Relaxed structures from a DFT study of Y on Si's site in Si (Fd-3m)

They can include metastable forms, forms that only their symmetry keeps from distorting, and reference structures, such as a clean host or a free molecule. Many lattices were held, and may come from another functional. Learned potentials proposed many of the starting structures, and made any amorphous part.

A supercell with the defect (215 Si and 1 Y atoms, charge -1), relaxed in r2SCAN:
216
Lattice="16.3327 0 0 0 0 16.3327 0 -16.3327 0" pbc="T T T"
Si 11.579 -15.656 0.68
Si 0.701 -15.626 0.724
Si 6.125 -15.649 0.685
Si 3.424 -12.903 0.682
Si 8.85 -12.931 0.681
Si 14.292 -12.938 0.679
Si 0.68 -10.209 0.681
Si 6.134 -10.202 0.681
Si 11.569 -10.21 0.681
Si 3.409 -7.489 0.682
Si 8.842 -7.492 0.68
Si 14.288 -7.485 0.683
Si 0.651 -4.768 0.709
Si 6.129 -4.769 0.685
Si 11.546 -4.781 0.679
Si 14.296 -2.051 0.675
Si 3.405 -2.009 0.712
Si 8.85 -2.041 0.68
Si 4.764 -14.287 2.047
Si 10.213 -14.295 2.038
Si 15.659 -14.287 2.046
Si 2.044 -11.566 2.046
Si 7.489 -11.569 2.042
Si 12.933 -11.572 2.038
Si 4.764 -8.849 2.044
Si 10.209 -8.847 2.041
Si 15.653 -8.847 2.041
Si 2.043 -6.127 2.042
Si 7.49 -6.123 2.045
Si 12.927 -6.122 2.044
Si 4.765 -3.404 2.044
Si 10.209 -3.402 2.044
Si 7.488 -0.681 2.041
Si 12.946 -0.695 2.025
Si 15.611 -3.407 2.059
Si 2.054 -0.639 2.073
Si 3.426 -15.651 3.435
Si 8.85 -15.653 3.403
Si 14.292 -15.656 3.392
Si 0.676 -12.928 3.405
Si 6.128 -12.93 3.404
Si 11.571 -12.932 3.401
Si 3.404 -10.208 3.407
Si 8.848 -10.208 3.403
Si 14.291 -10.21 3.403
Si 0.681 -7.489 3.406
Si 6.125 -7.485 3.402
Si 11.569 -7.488 3.402
Si 3.399 -4.761 3.405
Si 8.849 -4.765 3.405
Si 14.293 -4.781 3.425
Si 0.678 -2.041 3.391
Si 6.129 -2.043 3.405
Si 11.578 -2.035 3.394
Si 2.044 -14.286 4.768
Si 7.489 -14.291 4.764
Si 12.934 -14.296 4.758
Si 4.766 -11.569 4.765
Si 10.21 -11.569 4.762
Si 15.656 -11.568 4.764
Si 2.045 -8.847 4.767
Si 7.486 -8.846 4.764
Si 12.931 -8.848 4.763
Si 4.764 -6.124 4.762
Si 10.209 -6.126 4.763
Si 15.653 -6.137 4.775
Si 2.035 -3.396 4.761
Si 7.488 -3.405 4.765
Si 12.928 -3.403 4.762
Si 4.781 -0.681 4.78
Si 10.215 -0.684 4.757
Si 15.654 -0.681 4.758
Si 0.68 -15.653 6.123
Si 6.133 -15.651 6.133
Si 11.569 -15.653 6.122
Si 3.403 -12.926 6.127
Si 8.847 -12.929 6.124
Si 14.291 -12.931 6.122
Si 0.681 -10.213 6.122
Si 6.124 -10.206 6.127
Si 11.568 -10.208 6.123
Si 3.403 -7.483 6.127
Si 8.846 -7.485 6.126
Si 14.291 -7.492 6.13
Si 0.68 -4.765 6.126
Si 6.123 -4.764 6.126
Si 11.566 -4.765 6.122
Si 3.403 -2.042 6.126
Si 8.855 -2.041 6.117
Si 14.291 -2.041 6.121
Si 4.762 -14.288 7.485
Si 10.207 -14.291 7.483
Si 15.652 -14.291 7.484
Si 2.044 -11.567 7.488
Si 7.485 -11.568 7.486
Si 12.93 -11.569 7.482
Si 15.653 -8.857 7.475
Si 4.763 -8.845 7.489
Si 10.208 -8.846 7.485
Si 2.042 -6.123 7.488
Si 7.484 -6.124 7.488
Si 12.927 -6.124 7.482
Si 4.763 -3.403 7.487
Si 10.207 -3.405 7.483
Si 15.648 -3.403 7.484
Si 2.043 -0.678 7.485
Si 7.498 -0.682 7.473
Si 12.93 -0.681 7.483
Si 3.406 -15.653 8.846
Si 8.839 -15.651 8.839
Si 14.287 -15.649 8.847
Si 0.681 -12.93 8.846
Si 6.123 -12.93 8.849
Si 11.568 -12.93 8.843
Si 8.845 -10.207 8.848
Si 14.291 -10.202 8.838
Si 0.682 -7.506 8.829
Si 11.569 -7.485 8.847
Si 8.846 -4.764 8.849
Si 14.287 -4.769 8.843
Si 0.681 -2.045 8.841
Si 6.145 -2.044 8.827
Si 11.566 -2.043 8.843
Si 3.401 -10.206 8.852
Si 6.12 -7.481 8.852
Si 3.395 -4.758 8.852
Si 2.042 -14.293 10.211
Si 7.486 -14.288 10.209
Si 12.925 -14.287 10.208
Si 4.762 -11.57 10.21
Si 10.207 -11.569 10.206
Si 15.652 -11.555 10.193
Si 2.041 -8.845 10.211
Si 7.483 -8.844 10.208
Si 12.928 -8.85 10.207
Si 15.647 -6.155 10.172
Si 4.757 -6.12 10.215
Si 10.209 -6.124 10.208
Si 2.033 -3.397 10.214
Si 7.484 -3.403 10.209
Si 12.927 -3.404 10.207
Si 4.796 -0.681 10.176
Si 10.192 -0.681 10.191
Si 15.651 -0.682 10.202
Si 11.537 -15.651 11.545
Si 14.289 -12.903 11.548
Si 0.657 -4.781 11.55
Si 3.424 -2.028 11.548
Si 6.126 -15.653 11.565
Si 0.645 -15.628 11.572
Si 3.397 -12.929 11.574
Si 8.844 -12.926 11.568
Si 0.679 -10.209 11.57
Si 6.12 -10.205 11.57
Si 11.564 -10.208 11.567
Si 3.393 -7.48 11.579
Si 8.844 -7.483 11.569
Si 14.289 -7.489 11.563
Si 6.119 -4.758 11.577
Si 11.566 -4.762 11.573
Si 8.845 -2.042 11.568
Si 14.259 -2.009 11.566
Si 4.761 -14.292 12.93
Si 10.204 -14.286 12.928
Si 15.604 -14.268 12.925
Si 2.033 -11.574 12.939
Si 7.483 -11.567 12.927
Si 12.926 -11.565 12.928
Si 4.76 -8.845 12.931
Si 10.205 -8.847 12.926
Si 15.65 -8.846 12.928
Si 2.035 -6.111 12.937
Si 7.484 -6.123 12.93
Si 12.929 -6.127 12.928
Si 4.757 -3.397 12.939
Si 10.21 -3.396 12.936
Si 15.587 -3.437 12.894
Si 7.487 -0.678 12.929
Si 2.084 -0.628 12.888
Si 12.898 -0.639 12.917
Si 1.469 -2.843 13.503
Si 8.848 -15.653 14.292
Si 3.4 -15.628 14.327
Si 14.247 -15.626 14.27
Si 0.675 -12.945 14.297
Si 6.125 -12.93 14.291
Si 11.566 -12.927 14.296
Si 3.402 -10.209 14.292
Si 8.849 -10.213 14.291
Si 14.291 -10.209 14.291
Si 0.684 -7.489 14.288
Si 6.143 -7.506 14.29
Si 11.566 -7.489 14.29
Si 3.421 -4.781 14.314
Si 8.845 -4.765 14.291
Si 14.262 -4.768 14.321
Si 6.13 -2.045 14.29
Si 11.58 -2.041 14.294
Y 16.171 -1.112 15.132
Si 12.926 -14.287 15.645
Si 10.208 -11.568 15.648
Si 2.047 -14.267 15.7
Si 7.487 -14.291 15.652
Si 4.779 -11.554 15.653
Si 15.652 -11.572 15.652
Si 7.497 -8.856 15.651
Si 2.043 -8.846 15.654
Si 12.93 -8.847 15.652
Si 4.799 -6.155 15.657
Si 10.196 -6.137 15.651
Si 15.654 -6.128 15.651
Si 2.077 -3.436 15.717
Si 7.487 -3.404 15.656
Si 12.912 -3.407 15.693
Si 4.77 -0.682 15.653
Si 10.214 -0.681 15.65
